Relaxed surfaces of Pt8Sc (I4/mmm)

Miller indices refer to the conventional cell with roughly a = 8.4 Å, c = 4.0 Å. A slab's termination, or an adsorbate's site, needn't be the most stable one. Unless it was free, the lattice is the bulk crystal's, which may come from another functional.

A (301) slab (32 Pt and 4 Sc atoms), relaxed in RPBE:
36
Lattice="8.513 0 0 4.2565 7.3615 0 0 0 21.8753" pbc="T T F"
Sc 4.256 0.819 7.377
Pt 2.843 3.289 7.447
Pt 5.67 3.289 7.447
Pt 1.407 0.803 7.549
Pt 7.106 0.803 7.549
Pt 8.513 3.298 7.547
Pt 4.256 5.712 7.455
Pt 7.083 5.712 7.471
Pt 9.943 5.712 7.471
Pt 2.867 1.658 9.72
Pt 5.646 1.658 9.72
Sc 4.256 4.098 9.708
Pt 8.513 6.563 9.704
Pt 5.66 6.526 9.811
Pt 11.366 6.526 9.811
Pt 8.513 1.655 9.885
Pt 7.079 4.086 9.859
Pt 9.947 4.086 9.859
Pt 2.822 0.009 12.016
Pt 5.691 0.009 12.016
Pt 4.256 2.44 11.99
Pt 2.853 4.93 12.065
Pt 5.66 4.93 12.065
Pt 7.123 2.437 12.155
Pt 9.903 2.437 12.155
Pt 8.513 4.893 12.172
Sc 4.256 7.358 12.168
Pt 4.256 0.796 14.328
Pt 2.85 3.292 14.326
Pt 5.663 3.292 14.326
Pt 1.414 0.805 14.428
Pt 7.099 0.805 14.428
Pt 4.256 5.744 14.421
Pt 7.083 5.744 14.404
Pt 9.943 5.744 14.404
Sc 8.513 3.275 14.498

A (301) slab with H added as an adsorbate (1 H, 32 Pt and 4 Sc atoms), relaxed in RPBE with the first 18 atoms held:
37
Lattice="4.2565 7.3615 0 -4.2565 7.3615 0 0 0 21.8753" pbc="T T F"
Sc 0 8.181 6.127
Pt -1.43 5.712 6.221
Pt 1.43 5.712 6.221
Pt -1.414 10.651 6.197
Pt 1.414 10.651 6.197
Pt 0 13.074 6.205
Pt 0 3.298 6.297
Pt -2.85 8.164 6.299
Pt 2.85 8.164 6.299
Pt 0 6.563 8.454
Pt -1.39 9.019 8.47
Pt 1.39 9.019 8.47
Sc 0 11.46 8.458
Pt 0 1.655 8.635
Pt -1.434 4.086 8.609
Pt 1.434 4.086 8.609
Pt -2.853 6.526 8.561
Pt 2.853 6.526 8.561
Pt -1.439 7.36 10.796
Pt 1.439 7.36 10.796
Pt 0 9.787 10.755
Pt -1.405 12.279 10.816
Pt 1.405 12.279 10.816
Pt -1.391 2.422 10.907
Pt 1.391 2.422 10.907
Pt 0 4.881 10.912
Sc 0 14.711 10.935
Pt 0 8.141 13.096
Pt -1.413 10.63 13.091
Pt 1.413 10.63 13.091
Sc 0 3.276 13.227
Pt -1.427 5.702 13.16
Pt 1.427 5.702 13.16
Pt -2.811 8.135 13.24
Pt 2.811 8.135 13.24
Pt 0 13.045 13.163
H 0 1.05 14.231

A (301) slab with H added as an adsorbate (1 H, 32 Pt and 4 Sc atoms), relaxed in RPBE with the first 18 atoms held:
37
Lattice="4.2565 7.3615 0 -4.2565 7.3615 0 0 0 21.8753" pbc="T T F"
Sc 0 8.181 6.127
Pt -1.43 5.712 6.221
Pt 1.43 5.712 6.221
Pt -1.414 10.651 6.197
Pt 1.414 10.651 6.197
Pt 0 13.074 6.205
Pt 0 3.298 6.297
Pt -2.85 8.164 6.299
Pt 2.85 8.164 6.299
Pt 0 6.563 8.454
Pt -1.39 9.019 8.47
Pt 1.39 9.019 8.47
Sc 0 11.46 8.458
Pt 0 1.655 8.635
Pt -1.434 4.086 8.609
Pt 1.434 4.086 8.609
Pt -2.853 6.526 8.561
Pt 2.853 6.526 8.561
Pt -2.832 4.923 10.822
Pt 1.45 7.345 10.805
Pt -1.417 7.361 10.78
Pt 0.011 9.791 10.752
Pt -1.385 12.279 10.837
Pt -1.376 2.433 10.905
Pt 1.404 2.434 10.908
Pt 0.028 4.892 10.921
Sc -4.24 7.35 10.911
Pt 0.029 8.165 13.098
Pt -1.362 10.629 13.091
Pt 1.442 10.643 13.098
Sc 0.024 3.265 13.243
Pt -1.396 5.732 13.154
Pt -2.817 8.161 13.174
Pt 2.883 8.175 13.175
Pt 0.048 13.097 13.164
Pt 1.474 5.719 13.255
H 1.43 5.55 14.807

A (301) slab with H added as an adsorbate (1 H, 32 Pt and 4 Sc atoms), relaxed in RPBE with the first 18 atoms held:
37
Lattice="4.2565 7.3615 0 -4.2565 7.3615 0 0 0 21.8753" pbc="T T F"
Sc 0 8.181 6.127
Pt -1.43 5.712 6.221
Pt 1.43 5.712 6.221
Pt -1.414 10.651 6.197
Pt 1.414 10.651 6.197
Pt 0 13.074 6.205
Pt 0 3.298 6.297
Pt -2.85 8.164 6.299
Pt 2.85 8.164 6.299
Pt 0 6.563 8.454
Pt -1.39 9.019 8.47
Pt 1.39 9.019 8.47
Sc 0 11.46 8.458
Pt 0 1.655 8.635
Pt -1.434 4.086 8.609
Pt 1.434 4.086 8.609
Pt -2.853 6.526 8.561
Pt 2.853 6.526 8.561
Pt -2.846 4.931 10.827
Pt 2.846 4.931 10.827
Pt -1.433 7.368 10.788
Pt 1.433 7.368 10.788
Pt 0 9.796 10.755
Pt -1.391 2.441 10.906
Pt 1.391 2.441 10.906
Pt 0 4.899 10.924
Sc 0 14.719 10.915
Pt 0 8.216 13.121
Pt -1.404 10.65 13.1
Pt 1.404 10.65 13.1
Sc 0 3.267 13.242
Pt -1.47 5.721 13.189
Pt 1.47 5.721 13.189
Pt -2.863 8.182 13.184
Pt 2.863 8.182 13.184
Pt 0 13.107 13.179
H 0 6.517 13.982

A (301) slab with O added as an adsorbate (1 O, 32 Pt and 4 Sc atoms), relaxed in RPBE with the first 18 atoms held:
37
Lattice="4.2565 7.3615 0 -4.2565 7.3615 0 0 0 21.8753" pbc="T T F"
Sc 0 8.181 6.127
Pt -1.43 5.712 6.221
Pt 1.43 5.712 6.221
Pt -1.414 10.651 6.197
Pt 1.414 10.651 6.197
Pt 0 13.074 6.205
Pt 0 3.298 6.297
Pt -2.85 8.164 6.299
Pt 2.85 8.164 6.299
Pt 0 6.563 8.454
Pt -1.39 9.019 8.47
Pt 1.39 9.019 8.47
Sc 0 11.46 8.458
Pt 0 1.655 8.635
Pt -1.434 4.086 8.609
Pt 1.434 4.086 8.609
Pt -2.853 6.526 8.561
Pt 2.853 6.526 8.561
Pt 0 9.782 10.744
Pt -1.456 7.358 10.814
Pt 1.456 7.358 10.814
Pt -1.403 12.272 10.804
Pt 1.403 12.272 10.804
Pt -1.384 2.42 10.904
Pt 1.384 2.42 10.904
Pt 0 4.869 10.913
Sc 0 14.707 10.916
Pt 0 8.1 13.088
Pt -1.401 10.62 13.065
Pt 1.401 10.62 13.065
Pt 0 13.036 13.137
Pt -1.423 5.656 13.156
Pt 1.423 5.656 13.156
Pt -2.722 8.094 13.222
Pt 2.722 8.094 13.222
Sc 0 3.214 13.375
O 0 1.492 14.408

A (301) slab with O added as an adsorbate (1 O, 32 Pt and 4 Sc atoms), relaxed in RPBE with the first 18 atoms held:
37
Lattice="4.2565 7.3615 0 -4.2565 7.3615 0 0 0 21.8753" pbc="T T F"
Sc 0 8.181 6.127
Pt -1.43 5.712 6.221
Pt 1.43 5.712 6.221
Pt -1.414 10.651 6.197
Pt 1.414 10.651 6.197
Pt 0 13.074 6.205
Pt 0 3.298 6.297
Pt -2.85 8.164 6.299
Pt 2.85 8.164 6.299
Pt 0 6.563 8.454
Pt -1.39 9.019 8.47
Pt 1.39 9.019 8.47
Sc 0 11.46 8.458
Pt 0 1.655 8.635
Pt -1.434 4.086 8.609
Pt 1.434 4.086 8.609
Pt -2.853 6.526 8.561
Pt 2.853 6.526 8.561
Pt 0 9.797 10.722
Pt -1.439 7.353 10.799
Pt 1.439 7.353 10.799
Pt -1.405 12.287 10.824
Pt 1.405 12.287 10.824
Sc 0 0.003 10.9
Pt -1.386 2.448 10.909
Pt 1.386 2.448 10.909
Pt 0 4.905 10.916
Pt 0 8.214 13.081
Pt -1.385 10.637 13.075
Pt 1.385 10.637 13.075
Pt 0 13.12 13.15
Pt -1.495 5.77 13.234
Pt 1.495 5.77 13.234
Pt -2.852 8.181 13.166
Pt 2.852 8.181 13.166
Sc 0 3.273 13.339
O 0 4.978 14.424
